Relaxed structures from a DFT study of these cases:
- Sc in place of one Ru atom in the top plane of the Ru(0001) surface
- Sc in place of one Ru atom 2.1 Å below the Ru(0001) surface
- Sc in place of one Ru atom 4.2 Å below the Ru(0001) surface

They can include metastable forms, forms that only their symmetry keeps from distorting, and reference structures, such as a clean host or a free molecule. Many lattices were held, and may come from another functional. Learned potentials proposed many of the starting structures, and made any amorphous part.

A slab (53 Ru and 1 Sc atoms), relaxed in rev-vdW-DF2 with the first 18 atoms held:
54
Lattice="8.127 0 0 -4.0635 7.0382 0 0 0 24.2" pbc="T T F"
Ru 0 1.564 5.5
Ru 2.709 1.564 5.5
Ru 5.418 1.564 5.5
Ru -1.355 3.91 5.5
Ru 1.354 3.91 5.5
Ru 4.064 3.91 5.5
Ru -2.709 6.256 5.5
Ru 0 6.256 5.5
Ru 2.709 6.256 5.5
Ru 1.355 0.782 7.637
Ru 4.064 0.782 7.637
Ru 6.772 0.782 7.637
Ru 0 3.128 7.637
Ru 2.709 3.128 7.637
Ru 5.418 3.128 7.637
Ru -1.355 5.474 7.637
Ru 1.355 5.474 7.637
Ru 4.064 5.474 7.637
Ru 0 1.564 9.764
Ru 2.71 1.564 9.764
Ru 5.418 1.566 9.752
Ru -1.356 3.909 9.752
Ru 1.355 3.908 9.755
Ru 4.065 3.909 9.752
Ru -2.709 6.255 9.764
Ru -0.002 6.257 9.755
Ru 2.711 6.257 9.755
Ru 1.355 0.782 11.932
Ru 4.067 0.785 11.916
Ru 6.769 0.785 11.916
Ru -0.004 3.13 11.916
Ru 2.713 3.129 11.916
Ru 5.418 3.128 11.943
Ru -1.355 5.47 11.916
Ru 1.354 5.474 11.926
Ru 4.064 5.469 11.916
Ru 1.354 3.915 14.041
Ru 0.004 6.254 14.041
Ru 2.704 6.254 14.041
Ru -0.003 1.566 14.064
Ru 2.712 1.566 14.064
Ru 5.418 1.59 14.064
Ru -1.377 3.898 14.064
Ru 4.086 3.897 14.065
Ru -2.709 6.253 14.064
Ru 4.033 0.733 16.111
Ru 6.802 0.732 16.111
Ru 1.354 0.783 16.142
Ru 0.058 3.127 16.111
Ru 2.651 3.127 16.111
Ru -1.327 5.526 16.111
Ru 1.354 5.474 16.094
Ru 4.035 5.525 16.111
Sc 5.418 3.128 16.639

A slab (53 Ru and 1 Sc atoms), relaxed in rev-vdW-DF2 with the first 18 atoms held:
54
Lattice="8.127 0 0 -4.0635 7.0382 0 0 0 24.2" pbc="T T F"
Ru 0 1.564 5.5
Ru 2.709 1.564 5.5
Ru 5.418 1.564 5.5
Ru -1.355 3.91 5.5
Ru 1.354 3.91 5.5
Ru 4.064 3.91 5.5
Ru -2.709 6.256 5.5
Ru 0 6.256 5.5
Ru 2.709 6.256 5.5
Ru 1.355 0.782 7.637
Ru 4.064 0.782 7.637
Ru 6.772 0.782 7.637
Ru 0 3.128 7.637
Ru 2.709 3.128 7.637
Ru 5.418 3.128 7.637
Ru -1.355 5.474 7.637
Ru 1.355 5.474 7.637
Ru 4.064 5.474 7.637
Ru 0.005 1.567 9.746
Ru 2.704 1.567 9.745
Ru -1.349 3.913 9.746
Ru 4.058 3.913 9.746
Ru 0.001 6.25 9.745
Ru 2.708 6.25 9.745
Ru 5.418 1.564 9.782
Ru 1.355 3.909 9.761
Ru -2.709 6.256 9.75
Ru 1.355 0.781 11.935
Ru 4.044 0.77 11.885
Ru 6.792 0.771 11.885
Ru -0.009 3.123 11.935
Ru 2.719 3.122 11.935
Ru 5.418 3.152 11.886
Ru -1.355 5.475 11.935
Ru 1.355 5.485 11.935
Ru 4.065 5.475 11.935
Ru 0.031 1.568 14.09
Ru 2.679 1.567 14.09
Sc 5.418 1.564 14.109
Ru -1.335 3.935 14.09
Ru 1.355 3.91 14.07
Ru 4.046 3.936 14.09
Ru -0.012 6.227 14.09
Ru 2.722 6.228 14.09
Ru -2.709 6.256 14.084
Ru 1.354 0.786 16.147
Ru 0.011 3.133 16.133
Ru 2.7 3.134 16.133
Ru -1.35 5.472 16.147
Ru 1.355 5.463 16.132
Ru 4.06 5.473 16.147
Ru 4.031 0.763 16.187
Ru 6.805 0.764 16.188
Ru 5.418 3.167 16.188

A slab (53 Ru and 1 Sc atoms), relaxed in rev-vdW-DF2 with the first 18 atoms held:
54
Lattice="8.127 0 0 -4.0635 7.0382 0 0 0 24.2" pbc="T T F"
Ru 0 1.564 5.5
Ru 2.709 1.564 5.5
Ru 5.418 1.564 5.5
Ru -1.355 3.91 5.5
Ru 1.354 3.91 5.5
Ru 4.064 3.91 5.5
Ru -2.709 6.256 5.5
Ru 0 6.256 5.5
Ru 2.709 6.256 5.5
Ru 1.355 0.782 7.637
Ru 4.064 0.782 7.637
Ru 6.772 0.782 7.637
Ru 0 3.128 7.637
Ru 2.709 3.128 7.637
Ru 5.418 3.128 7.637
Ru -1.355 5.474 7.637
Ru 1.355 5.474 7.637
Ru 4.064 5.474 7.637
Ru 2.709 1.547 9.725
Ru 1.34 3.918 9.725
Ru 4.078 3.918 9.725
Ru 0.01 1.569 9.765
Ru 5.409 1.569 9.765
Ru -1.354 3.911 9.762
Ru 2.709 6.245 9.765
Ru -2.708 6.256 9.762
Ru -0.001 6.255 9.762
Ru 6.773 0.781 11.943
Sc 2.71 3.128 11.929
Ru 1.332 0.745 11.953
Ru 4.088 0.745 11.953
Ru -0.043 3.125 11.953
Ru 5.462 3.125 11.953
Ru -1.354 5.474 11.96
Ru 1.335 5.512 11.953
Ru 4.084 5.512 11.953
Ru 0.004 1.565 14.089
Ru 2.711 1.56 14.147
Ru 5.416 1.565 14.089
Ru -1.353 3.911 14.111
Ru 1.353 3.911 14.147
Ru 4.068 3.91 14.147
Ru -2.706 6.254 14.111
Ru -0.001 6.254 14.111
Ru 2.71 6.252 14.089
Ru 6.774 0.781 16.149
Ru 1.349 0.776 16.171
Ru 4.072 0.776 16.171
Ru -0.007 3.124 16.171
Ru 2.711 3.127 16.169
Ru 5.427 3.123 16.172
Ru -1.353 5.473 16.162
Ru 1.355 5.482 16.171
Ru 4.066 5.482 16.172
